Relaxed crystal structures

GaSi2O4(AsO4) (P32), relaxed in r2SCAN+rVV10:
{"group": "P3_2", "cell": {"a": 4.904, "c": 22.092}, "sites": [["Ga", "3a", 0.4566, -0.0174, 0], ["As", "3a", 0.5431, 0.5412, 0.0884], ["Si", "3a", 0.0011, 0.4478, 0.1745], ["Si", "3a", 0.4564, 0.0117, 0.2539], ["O", "3a", 0.3961, 0.3016, 0.0296], ["O", "3a", 0.618, 0.9013, 0.0703], ["O", "3a", 0.8817, 0.5775, 0.1166], ["O", "3a", 0.2756, 0.3863, 0.1459], ["O", "3a", 0.7196, 0.1227, 0.1992], ["O", "3a", 0.1399, 0.7153, 0.2252], ["O", "3a", 0.3812, 0.2859, 0.2695], ["O", "3a", 0.5817, 0.9207, 0.3133]]}

AlVSi7O18 (P1), relaxed in r2SCAN+rVV10:
{"group": "P1", "cell": {"a": 14.784, "b": 4.921, "c": 5.442, "alpha": 89.99, "beta": 89.94, "gamma": 119.74}, "sites": [["Al", "1a", 0.4821, 0.0295, -0.0154], ["V", "1a", 0.5146, 0.5848, 0.3486], ["Si", "1a", 0.151, -0.0118, 0.0021], ["Si", "1a", 0.826, 0.0002, -0.0008], ["Si", "1a", 0.1745, 0.5217, 0.3312], ["Si", "1a", 0.848, 0.5349, 0.3293], ["Si", "1a", 0, 0.4644, 0.6661], ["Si", "1a", 0.3242, 0.47, 0.6815], ["Si", "1a", 0.6718, 0.4732, 0.6679], ["O", "1a", 0.1311, 0.2542, 0.1213], ["O", "1a", 0.4701, 0.3434, 0.1058], ["O", "1a", 0.8075, 0.2702, 0.1167], ["O", "1a", 0.1923, 0.8454, 0.2133], ["O", "1a", 0.5293, 0.926, 0.2508], ["O", "1a", 0.8679, 0.8608, 0.2116], ["O", "1a", 0.2828, 0.572, 0.4426], ["O", "1a", 0.6318, 0.6287, 0.4532], ["O", "1a", 0.9555, 0.5867, 0.4469], ["O", "1a", 0.0913, 0.412, 0.5548], ["O", "1a", 0.4215, 0.4249, 0.5791], ["O", "1a", 0.7615, 0.4219, 0.545], ["O", "1a", 0.236, 0.1333, 0.783], ["O", "1a", 0.577, 0.1538, 0.7631], ["O", "1a", 0.9094, 0.1379, 0.7769], ["O", "1a", 0.0432, 0.7181, 0.8864], ["O", "1a", 0.3647, 0.7283, 0.8909], ["O", "1a", 0.7176, 0.7262, 0.8894]]}

GaVSi7O18 (P1), relaxed in r2SCAN+rVV10:
{"group": "P1", "cell": {"a": 14.767, "b": 4.914, "c": 5.457, "alpha": 90.01, "beta": 89.91, "gamma": 119.64}, "sites": [["Ga", "1a", 0.4799, 0.0372, 0.9835], ["V", "1a", 0.516, 0.6006, 0.3576], ["Si", "1a", 0.1506, 0.9836, 0.002], ["Si", "1a", 0.8263, 0, 0.9986], ["Si", "1a", 0.174, 0.5167, 0.3303], ["Si", "1a", 0.8492, 0.5368, 0.3278], ["Si", "1a", 0, 0.4618, 0.6646], ["Si", "1a", 0.3229, 0.4692, 0.6845], ["Si", "1a", 0.673, 0.4765, 0.6673], ["O", "1a", 0.1302, 0.2489, 0.1212], ["O", "1a", 0.4691, 0.3673, 0.1113], ["O", "1a", 0.808, 0.2702, 0.1169], ["O", "1a", 0.1916, 0.8407, 0.2134], ["O", "1a", 0.5314, 0.9448, 0.266], ["O", "1a", 0.8698, 0.8628, 0.2088], ["O", "1a", 0.2824, 0.5658, 0.4414], ["O", "1a", 0.633, 0.6356, 0.4565], ["O", "1a", 0.9565, 0.5868, 0.4451], ["O", "1a", 0.0911, 0.4073, 0.5543], ["O", "1a", 0.4238, 0.4376, 0.5914], ["O", "1a", 0.7632, 0.428, 0.5436], ["O", "1a", 0.2358, 0.1297, 0.7837], ["O", "1a", 0.5795, 0.1492, 0.7569], ["O", "1a", 0.9084, 0.1361, 0.7739], ["O", "1a", 0.043, 0.714, 0.8854], ["O", "1a", 0.3558, 0.7246, 0.8962], ["O", "1a", 0.7174, 0.7235, 0.8925]]}

ZnV2Si21O48 (C2), relaxed in r2SCAN+rVV10:
{"group": "C2", "cell": {"a": 16.966, "b": 9.856, "c": 10.868, "beta": 90.88}, "sites": [["Zn", "2a", 0, 0.2518, 0], ["V", "4c", 0.1425, 0.1278, 0.1654], ["Si", "2a", 0, 0.7458, 0], ["Si", "2b", 0, 0.2275, 0.5], ["Si", "2b", 0, 0.7293, 0.5], ["Si", "4c", 0.262, 0.9722, 0.9966], ["Si", "4c", 0.2512, 0.9873, 0.5013], ["Si", "4c", 0.1298, 0.6329, 0.171], ["Si", "4c", 0.3894, 0.8808, 0.1759], ["Si", "4c", 0.3784, 0.3861, 0.1647], ["Si", "4c", 0.136, 0.1359, 0.668], ["Si", "4c", 0.136, 0.6356, 0.6674], ["Si", "4c", 0.3873, 0.8874, 0.6654], ["Si", "4c", 0.3814, 0.3753, 0.6594], ["O", "4c", 0.0817, 0.1165, 0.0505], ["O", "4c", 0.0655, 0.6488, 0.0623], ["O", "4c", 0.3308, 0.8776, 0.053], ["O", "4c", 0.3106, 0.3832, 0.0571], ["O", "4c", 0.0678, 0.1332, 0.5614], ["O", "4c", 0.0695, 0.6371, 0.5583], ["O", "4c", 0.3211, 0.8949, 0.5573], ["O", "4c", 0.3164, 0.3857, 0.5505], ["O", "4c", 0.2319, 0.0676, 0.1117], ["O", "4c", 0.2088, 0.5703, 0.1126], ["O", "4c", 0.475, 0.8294, 0.1473], ["O", "4c", 0.4606, 0.3391, 0.1049], ["O", "4c", 0.217, 0.082, 0.6089], ["O", "4c", 0.218, 0.5837, 0.6088], ["O", "4c", 0.4646, 0.8235, 0.606], ["O", "4c", 0.4644, 0.3241, 0.6074], ["O", "4c", 0.1481, 0.2923, 0.2242], ["O", "4c", 0.1497, 0.7787, 0.2318], ["O", "4c", 0.3912, 0.0363, 0.2248], ["O", "4c", 0.3891, 0.5363, 0.2209], ["O", "4c", 0.152, 0.2873, 0.7187], ["O", "4c", 0.1477, 0.7855, 0.7251], ["O", "4c", 0.4037, 0.0359, 0.7218], ["O", "4c", 0.3942, 0.5261, 0.7178]]}

MgV2Si21O48 (C2), relaxed in r2SCAN+rVV10:
{"group": "C2", "cell": {"a": 17.017, "b": 9.85, "c": 10.862, "beta": 90.7}, "sites": [["Mg", "2a", 0, 0.2375, 0], ["V", "4c", 0.1439, 0.1269, 0.167], ["Si", "2a", 0, 0.7478, 0], ["Si", "2b", 0, 0.2265, 0.5], ["Si", "2b", 0, 0.7293, 0.5], ["Si", "4c", 0.2626, 0.9714, 0.9972], ["Si", "4c", 0.2518, 0.9873, 0.5016], ["Si", "4c", 0.1294, 0.6333, 0.1706], ["Si", "4c", 0.3905, 0.8807, 0.1756], ["Si", "4c", 0.3778, 0.387, 0.1644], ["Si", "4c", 0.1359, 0.137, 0.6674], ["Si", "4c", 0.1354, 0.6356, 0.6682], ["Si", "4c", 0.3877, 0.8874, 0.666], ["Si", "4c", 0.38, 0.3745, 0.6579], ["O", "4c", 0.0833, 0.1111, 0.0525], ["O", "4c", 0.0651, 0.6512, 0.0629], ["O", "4c", 0.3303, 0.8761, 0.0541], ["O", "4c", 0.3101, 0.3839, 0.0571], ["O", "4c", 0.0675, 0.1323, 0.5617], ["O", "4c", 0.0687, 0.6373, 0.5598], ["O", "4c", 0.3214, 0.8957, 0.5588], ["O", "4c", 0.315, 0.3842, 0.5497], ["O", "4c", 0.2329, 0.0676, 0.1127], ["O", "4c", 0.2077, 0.57, 0.1115], ["O", "4c", 0.4744, 0.8284, 0.1433], ["O", "4c", 0.46, 0.3413, 0.1044], ["O", "4c", 0.2167, 0.083, 0.6079], ["O", "4c", 0.2169, 0.5831, 0.6088], ["O", "4c", 0.4644, 0.8225, 0.6061], ["O", "4c", 0.4631, 0.3245, 0.6063], ["O", "4c", 0.1482, 0.2922, 0.2235], ["O", "4c", 0.1502, 0.7784, 0.2323], ["O", "4c", 0.3915, 0.0372, 0.223], ["O", "4c", 0.3883, 0.5374, 0.2205], ["O", "4c", 0.151, 0.2888, 0.7172], ["O", "4c", 0.1477, 0.786, 0.7251], ["O", "4c", 0.4044, 0.0358, 0.7225], ["O", "4c", 0.3918, 0.5265, 0.7149]]}

BeV2Si21O48 (C2), relaxed in r2SCAN+rVV10:
{"group": "C2", "cell": {"a": 16.844, "b": 9.857, "c": 10.781, "beta": 90.61}, "sites": [["Be", "2a", 0, 0.2487, 0], ["V", "4c", 0.1354, 0.1337, 0.1617], ["Si", "2a", 0, 0.7389, 0], ["Si", "2b", 0, 0.2321, 0.5], ["Si", "2b", 0, 0.7233, 0.5], ["Si", "4c", 0.2563, 0.9737, 0.9941], ["Si", "4c", 0.2503, 0.9869, 0.4992], ["Si", "4c", 0.1322, 0.6341, 0.1692], ["Si", "4c", 0.3905, 0.8766, 0.1642], ["Si", "4c", 0.3829, 0.3821, 0.1682], ["Si", "4c", 0.1352, 0.1351, 0.6671], ["Si", "4c", 0.134, 0.6278, 0.6707], ["Si", "4c", 0.3871, 0.8908, 0.6642], ["Si", "4c", 0.3839, 0.377, 0.6627], ["O", "4c", 0.0722, 0.1353, 0.0479], ["O", "4c", 0.0693, 0.6441, 0.0563], ["O", "4c", 0.3244, 0.8786, 0.0506], ["O", "4c", 0.3168, 0.3839, 0.0576], ["O", "4c", 0.0696, 0.1375, 0.5557], ["O", "4c", 0.0695, 0.6295, 0.5577], ["O", "4c", 0.3211, 0.894, 0.5546], ["O", "4c", 0.3196, 0.3888, 0.5517], ["O", "4c", 0.2248, 0.0715, 0.1076], ["O", "4c", 0.2136, 0.5712, 0.1162], ["O", "4c", 0.4726, 0.8234, 0.1172], ["O", "4c", 0.4661, 0.3334, 0.11], ["O", "4c", 0.218, 0.0838, 0.6083], ["O", "4c", 0.218, 0.578, 0.6147], ["O", "4c", 0.4674, 0.828, 0.61], ["O", "4c", 0.4659, 0.3191, 0.6093], ["O", "4c", 0.1481, 0.2941, 0.2255], ["O", "4c", 0.1496, 0.7821, 0.2276], ["O", "4c", 0.3958, 0.03, 0.2204], ["O", "4c", 0.3939, 0.5304, 0.2274], ["O", "4c", 0.1478, 0.2833, 0.7258], ["O", "4c", 0.1461, 0.779, 0.725], ["O", "4c", 0.4025, 0.0392, 0.7214], ["O", "4c", 0.4005, 0.5265, 0.7228]]}

Si22BAsO48 (C2), relaxed in r2SCAN:
{"group": "C2", "cell": {"a": 16.818, "b": 9.826, "c": 10.772, "beta": 90.25}, "sites": [["B", "2a", 0, 0.2383, 0], ["As", "2b", 0, 0.734, 0.5], ["Si", "2a", 0, 0.7312, 0], ["Si", "2b", 0, 0.2377, 0.5], ["Si", "4c", 0.2492, 0.9847, -0.0004], ["Si", "4c", 0.2476, 0.9846, 0.5008], ["Si", "4c", 0.1269, 0.1393, 0.1553], ["Si", "4c", 0.1351, 0.633, 0.1667], ["Si", "4c", 0.3903, 0.8777, 0.1578], ["Si", "4c", 0.3838, 0.3805, 0.1665], ["Si", "4c", 0.133, 0.135, 0.6689], ["Si", "4c", 0.1349, 0.6254, 0.6737], ["Si", "4c", 0.3817, 0.8829, 0.6684], ["Si", "4c", 0.3842, 0.3907, 0.674], ["O", "4c", 0.0646, 0.1508, 0.0457], ["O", "4c", 0.0698, 0.6375, 0.0566], ["O", "4c", 0.3204, 0.8943, 0.0549], ["O", "4c", 0.3177, 0.3844, 0.0581], ["O", "4c", 0.0678, 0.141, 0.5581], ["O", "4c", 0.0722, 0.6315, 0.5516], ["O", "4c", 0.3144, 0.8863, 0.5595], ["O", "4c", 0.3252, 0.3952, 0.5557], ["O", "4c", 0.2112, 0.0783, 0.107], ["O", "4c", 0.2184, 0.5811, 0.1116], ["O", "4c", 0.4716, 0.8252, 0.1024], ["O", "4c", 0.4665, 0.3258, 0.1108], ["O", "4c", 0.2159, 0.086, 0.6072], ["O", "4c", 0.2158, 0.5713, 0.6134], ["O", "4c", 0.4641, 0.8339, 0.6074], ["O", "4c", 0.4709, 0.3332, 0.6182], ["O", "4c", 0.1472, 0.2824, 0.2236], ["O", "4c", 0.1468, 0.7837, 0.2251], ["O", "4c", 0.4028, 0.0268, 0.2248], ["O", "4c", 0.3967, 0.5263, 0.2295], ["O", "4c", 0.1451, 0.281, 0.7323], ["O", "4c", 0.1456, 0.777, 0.7249], ["O", "4c", 0.3949, 0.0351, 0.7222], ["O", "4c", 0.4028, 0.5354, 0.7338]]}

GaSi22O44(AsO4) (C2), relaxed in r2SCAN:
{"group": "C2", "cell": {"a": 17.088, "b": 9.838, "c": 10.852, "beta": 90.22}, "sites": [["Ga", "2a", 0, 0.2276, 0], ["As", "2b", 0, 0.7416, 0.5], ["Si", "2a", 0, 0.7417, 0], ["Si", "2b", 0, 0.233, 0.5], ["Si", "4c", 0.2556, 0.9838, 0.0041], ["Si", "4c", 0.25, 0.9866, 0.5038], ["Si", "4c", 0.1387, 0.1308, 0.1624], ["Si", "4c", 0.1318, 0.632, 0.1671], ["Si", "4c", 0.3877, 0.884, 0.1701], ["Si", "4c", 0.3794, 0.3892, 0.1619], ["Si", "4c", 0.1333, 0.1379, 0.6684], ["Si", "4c", 0.1376, 0.6381, 0.6708], ["Si", "4c", 0.3825, 0.88, 0.6698], ["Si", "4c", 0.378, 0.387, 0.6676], ["O", "4c", 0.0804, 0.1217, 0.0497], ["O", "4c", 0.0653, 0.6462, 0.0628], ["O", "4c", 0.3246, 0.8886, 0.0573], ["O", "4c", 0.3125, 0.3902, 0.0563], ["O", "4c", 0.066, 0.1373, 0.5625], ["O", "4c", 0.0705, 0.6415, 0.5562], ["O", "4c", 0.3165, 0.891, 0.5621], ["O", "4c", 0.3177, 0.3891, 0.5534], ["O", "4c", 0.2238, 0.0751, 0.1177], ["O", "4c", 0.2117, 0.5807, 0.1052], ["O", "4c", 0.4713, 0.8338, 0.1287], ["O", "4c", 0.4606, 0.3348, 0.1056], ["O", "4c", 0.2139, 0.0836, 0.6084], ["O", "4c", 0.2149, 0.5829, 0.6042], ["O", "4c", 0.4618, 0.8281, 0.605], ["O", "4c", 0.4658, 0.3407, 0.6133], ["O", "4c", 0.1489, 0.2805, 0.2235], ["O", "4c", 0.1477, 0.7784, 0.2308], ["O", "4c", 0.3952, 0.0371, 0.2273], ["O", "4c", 0.3929, 0.5367, 0.2223], ["O", "4c", 0.1485, 0.2886, 0.7208], ["O", "4c", 0.1473, 0.7884, 0.7254], ["O", "4c", 0.3976, 0.0302, 0.7257], ["O", "4c", 0.3909, 0.5345, 0.7234]]}

GaVSi22O48 (C2), relaxed in r2SCAN:
{"group": "C2", "cell": {"a": 17.267, "b": 9.84, "c": 10.886, "beta": 89.93}, "sites": [["Ga", "2a", 0, 0.2263, 0], ["V", "2b", 0, 0.7375, 0.5], ["Si", "2a", 0, 0.7411, 0], ["Si", "2b", 0, 0.2348, 0.5], ["Si", "4c", 0.2547, 0.9841, 0.0043], ["Si", "4c", 0.2506, 0.9865, 0.5029], ["Si", "4c", 0.1388, 0.1332, 0.1628], ["Si", "4c", 0.1309, 0.6323, 0.1658], ["Si", "4c", 0.3845, 0.881, 0.1681], ["Si", "4c", 0.3795, 0.3896, 0.1612], ["Si", "4c", 0.132, 0.1368, 0.6673], ["Si", "4c", 0.1395, 0.6369, 0.6752], ["Si", "4c", 0.3826, 0.8825, 0.6694], ["Si", "4c", 0.3741, 0.3875, 0.6695], ["O", "4c", 0.0789, 0.1217, 0.0539], ["O", "4c", 0.0642, 0.6458, 0.0636], ["O", "4c", 0.3201, 0.884, 0.0589], ["O", "4c", 0.3139, 0.394, 0.056], ["O", "4c", 0.0647, 0.1393, 0.5636], ["O", "4c", 0.0696, 0.6412, 0.5677], ["O", "4c", 0.3172, 0.8944, 0.5629], ["O", "4c", 0.3127, 0.3856, 0.5587], ["O", "4c", 0.223, 0.0794, 0.1151], ["O", "4c", 0.2095, 0.5782, 0.1039], ["O", "4c", 0.4674, 0.833, 0.1255], ["O", "4c", 0.4599, 0.334, 0.1047], ["O", "4c", 0.211, 0.0805, 0.6059], ["O", "4c", 0.215, 0.5855, 0.6034], ["O", "4c", 0.4609, 0.83, 0.604], ["O", "4c", 0.4583, 0.3387, 0.6085], ["O", "4c", 0.148, 0.2836, 0.223], ["O", "4c", 0.1481, 0.78, 0.2261], ["O", "4c", 0.3906, 0.0356, 0.2218], ["O", "4c", 0.3941, 0.5357, 0.2233], ["O", "4c", 0.1491, 0.2865, 0.7204], ["O", "4c", 0.1489, 0.7877, 0.7286], ["O", "4c", 0.3979, 0.0328, 0.725], ["O", "4c", 0.387, 0.5365, 0.7215]]}

GaNbSi22O48 (C2), relaxed in r2SCAN+rVV10:
{"group": "C2", "cell": {"a": 17.281, "b": 9.686, "c": 10.819, "beta": 89.57}, "sites": [["Ga", "2a", 0, 0.2246, 0], ["Nb", "2b", 0, 0.7226, 0.5], ["Si", "2a", 0, 0.7358, 0], ["Si", "2b", 0, 0.2363, 0.5], ["Si", "4c", 0.2533, 0.98, 0.0029], ["Si", "4c", 0.2477, 0.9824, 0.5005], ["Si", "4c", 0.1396, 0.1376, 0.1625], ["Si", "4c", 0.1322, 0.6354, 0.1652], ["Si", "4c", 0.3823, 0.8813, 0.1644], ["Si", "4c", 0.3807, 0.3894, 0.1624], ["Si", "4c", 0.1317, 0.1389, 0.6671], ["Si", "4c", 0.1445, 0.6338, 0.6785], ["Si", "4c", 0.381, 0.8872, 0.6673], ["Si", "4c", 0.3747, 0.3902, 0.6729], ["O", "4c", 0.0787, 0.1197, 0.0555], ["O", "4c", 0.0648, 0.6398, 0.0634], ["O", "4c", 0.3177, 0.875, 0.0558], ["O", "4c", 0.3158, 0.3895, 0.0564], ["O", "4c", 0.0642, 0.139, 0.5639], ["O", "4c", 0.0772, 0.62, 0.57], ["O", "4c", 0.3159, 0.8918, 0.5599], ["O", "4c", 0.3164, 0.3786, 0.5573], ["O", "4c", 0.2231, 0.0799, 0.1138], ["O", "4c", 0.2105, 0.5746, 0.1067], ["O", "4c", 0.4662, 0.8337, 0.1251], ["O", "4c", 0.4609, 0.3303, 0.1069], ["O", "4c", 0.2102, 0.0792, 0.6056], ["O", "4c", 0.222, 0.5812, 0.6112], ["O", "4c", 0.4603, 0.8336, 0.604], ["O", "4c", 0.4594, 0.3361, 0.6201], ["O", "4c", 0.1486, 0.2929, 0.2188], ["O", "4c", 0.1502, 0.7895, 0.2161], ["O", "4c", 0.385, 0.0419, 0.2088], ["O", "4c", 0.3952, 0.5404, 0.2199], ["O", "4c", 0.1497, 0.292, 0.7174], ["O", "4c", 0.1486, 0.7923, 0.7221], ["O", "4c", 0.3962, 0.0436, 0.7167], ["O", "4c", 0.3853, 0.5458, 0.7163]]}

GaNbSi22O48 (P1), relaxed in r2SCAN+rVV10:
{"group": "P1", "cell": {"a": 9.833, "b": 9.854, "c": 10.837, "alpha": 90.61, "beta": 89.44, "gamma": 120.55}, "sites": [["Ga", "1a", 0.2231, 0.9852, 0.9893], ["Nb", "1a", 0.284, 0.2904, 0.164], ["Si", "1a", 0.741, -0.0013, -0.0018], ["Si", "1a", 0.2308, 0.5272, 0.9929], ["Si", "1a", 0.7238, 0.4834, -0.0007], ["Si", "1a", 0.2298, 0.0022, 0.4998], ["Si", "1a", 0.7285, -0.0041, 0.5024], ["Si", "1a", 0.2335, 0.5025, 0.5022], ["Si", "1a", 0.7395, 0.4979, 0.5034], ["Si", "1a", 0.7735, 0.2645, 0.1685], ["Si", "1a", 0.2703, 0.7845, 0.1705], ["Si", "1a", 0.7621, 0.7573, 0.1631], ["Si", "1a", 0.277, 0.2767, 0.6671], ["Si", "1a", 0.7749, 0.2716, 0.6687], ["Si", "1a", 0.2618, 0.7708, 0.6685], ["Si", "1a", 0.7618, 0.7614, 0.6628], ["Si", "1a", 0.9938, 0.2366, 0.3425], ["Si", "1a", 0.5135, 0.2264, 0.3406], ["Si", "1a", -0.0018, 0.7352, 0.3329], ["Si", "1a", 0.4953, 0.7329, 0.3312], ["Si", "1a", 0.0082, 0.2429, 0.8356], ["Si", "1a", 0.4962, 0.2275, 0.8287], ["Si", "1a", 0.9819, 0.7168, 0.8329], ["Si", "1a", 0.499, 0.745, 0.8259], ["O", "1a", 0.1986, 0.1541, 0.04], ["O", "1a", 0.7156, 0.132, 0.0625], ["O", "1a", 0.2056, 0.6629, 0.0519], ["O", "1a", 0.6967, 0.6188, 0.0597], ["O", "1a", 0.2108, 0.1423, 0.5597], ["O", "1a", 0.7076, 0.1341, 0.5636], ["O", "1a", 0.2091, 0.639, 0.5602], ["O", "1a", 0.7005, 0.6279, 0.5558], ["O", "1a", 0.3089, 0.4776, 0.1051], ["O", "1a", 0.792, 0.4216, 0.1077], ["O", "1a", 0.3037, 0.9529, 0.1277], ["O", "1a", 0.7949, 0.9196, 0.1018], ["O", "1a", 0.3028, 0.437, 0.6053], ["O", "1a", 0.8093, 0.4355, 0.6084], ["O", "1a", 0.2839, 0.9281, 0.6064], ["O", "1a", 0.7948, 0.9256, 0.6041], ["O", "1a", 0.4651, 0.305, 0.2293], ["O", "1a", 0.9405, 0.3013, 0.2268], ["O", "1a", 0.4291, 0.7966, 0.2249], ["O", "1a", 0.924, 0.7875, 0.2239], ["O", "1a", 0.4418, 0.307, 0.7229], ["O", "1a", 0.9377, 0.2979, 0.7256], ["O", "1a", 0.4313, 0.8106, 0.722], ["O", "1a", 0.9201, 0.7806, 0.7211], ["O", "1a", 0.136, 0.2113, 0.2912], ["O", "1a", 0.6483, 0.1982, 0.2827], ["O", "1a", 0.1367, 0.7097, 0.2786], ["O", "1a", 0.6297, 0.704, 0.2716], ["O", "1a", 0.1494, 0.2237, 0.7785], ["O", "1a", 0.646, 0.218, 0.7773], ["O", "1a", 0.1283, 0.7026, 0.7761], ["O", "1a", 0.6273, 0.7069, 0.7682], ["O", "1a", 0.3623, 0.0682, 0.3904], ["O", "1a", 0.8545, 0.0694, 0.3897], ["O", "1a", 0.355, 0.5661, 0.3852], ["O", "1a", 0.8646, 0.5699, 0.3909], ["O", "1a", 0.3577, 0.0552, 0.8619], ["O", "1a", 0.8747, 0.0765, 0.8917], ["O", "1a", 0.3538, 0.5835, 0.8797], ["O", "1a", 0.842, 0.5453, 0.8811], ["O", "1a", 0.0632, 0.364, 0.453], ["O", "1a", 0.5769, 0.3513, 0.4526], ["O", "1a", 0.0647, 0.8705, 0.4393], ["O", "1a", 0.5644, 0.8582, 0.4448], ["O", "1a", 0.0699, 0.3739, 0.9467], ["O", "1a", 0.5532, 0.3428, 0.9513], ["O", "1a", 0.0299, 0.8319, 0.9491], ["O", "1a", 0.5756, 0.8699, 0.9377]]}
